Relaxed surfaces of Ca3SiO (Pm-3m)

Miller indices refer to the conventional cell with roughly a = 4.7 Å. A slab's termination, or an adsorbate's site, needn't be the most stable one. Unless it was free, the lattice is the bulk crystal's, which may come from another functional.

A (110) slab (12 Ca, 4 O and 4 Si atoms), relaxed in r2SCAN:
20
Lattice="4.6956 0 0 0 6.6406 0 0 0 28.3012" pbc="T T F"
Ca 2.348 4.433 7.935
Ca 0 0.083 9.116
O 2.348 6.42 9.126
Si 0 3.407 9.33
Ca 2.348 1.769 10.621
Ca 2.348 5.134 11.002
Si 0 0.036 12.487
Ca 0 3.273 12.498
O 2.348 3.322 12.499
Ca 2.348 1.66 14.151
Ca 2.348 4.98 14.151
Ca 0 0.048 15.803
Si 0 3.285 15.814
O 2.348 6.639 15.802
Ca 2.348 4.827 17.299
Ca 2.348 1.552 17.68
Si 0 6.554 18.971
Ca 0 3.237 19.186
O 2.348 3.541 19.175
Ca 2.348 5.528 20.366

A (110) slab with Ca6Si2 beyond the crystal's formula (15 Ca, 3 O and 5 Si atoms), relaxed in r2SCAN:
23
Lattice="4.6956 0 0 0 6.6406 0 0 0 31.6215" pbc="T T F"
Ca 2.348 3.34 7.677
Ca 0 0.002 8.648
Si 0 3.323 9.369
Ca 2.348 1.678 10.824
Ca 2.348 4.97 10.833
Si 0 0.004 12.453
Ca 0 3.319 12.528
O 2.348 3.321 12.501
Ca 2.348 1.651 14.142
Ca 2.348 4.976 14.154
Ca 0 0 15.811
O 2.348 0 15.811
Si 0 3.32 15.811
Ca 2.348 1.664 17.467
Ca 2.348 4.99 17.48
Ca 0 3.321 19.093
O 2.348 3.319 19.12
Si 0 6.637 19.168
Ca 2.348 1.671 20.789
Ca 2.348 4.963 20.797
Si 0 3.318 22.253
Ca 0 6.638 22.973
Ca 2.348 3.301 23.944

A (110) slab with Ca4O2 beyond the crystal's formula (13 Ca, 5 O and 3 Si atoms), relaxed in r2SCAN:
21
Lattice="4.6956 0 0 0 6.6406 0 0 0 28.3012" pbc="T T F"
Ca 0 0 7.382
O 2.348 0 7.654
Ca 2.348 1.617 9.147
Ca 2.348 5.024 9.147
Si 0 0 10.817
O 2.348 3.32 10.835
Ca 0 3.32 10.908
Ca 2.348 1.655 12.485
Ca 2.348 4.986 12.485
Ca 0 0 14.151
O 2.348 0 14.151
Si 0 3.32 14.151
Ca 2.348 1.655 15.816
Ca 2.348 4.986 15.816
Ca 0 3.32 17.394
Si 0 0 17.484
O 2.348 3.32 17.466
Ca 2.348 1.617 19.154
Ca 2.348 5.024 19.154
O 2.348 0 20.647
Ca 0 0 20.92
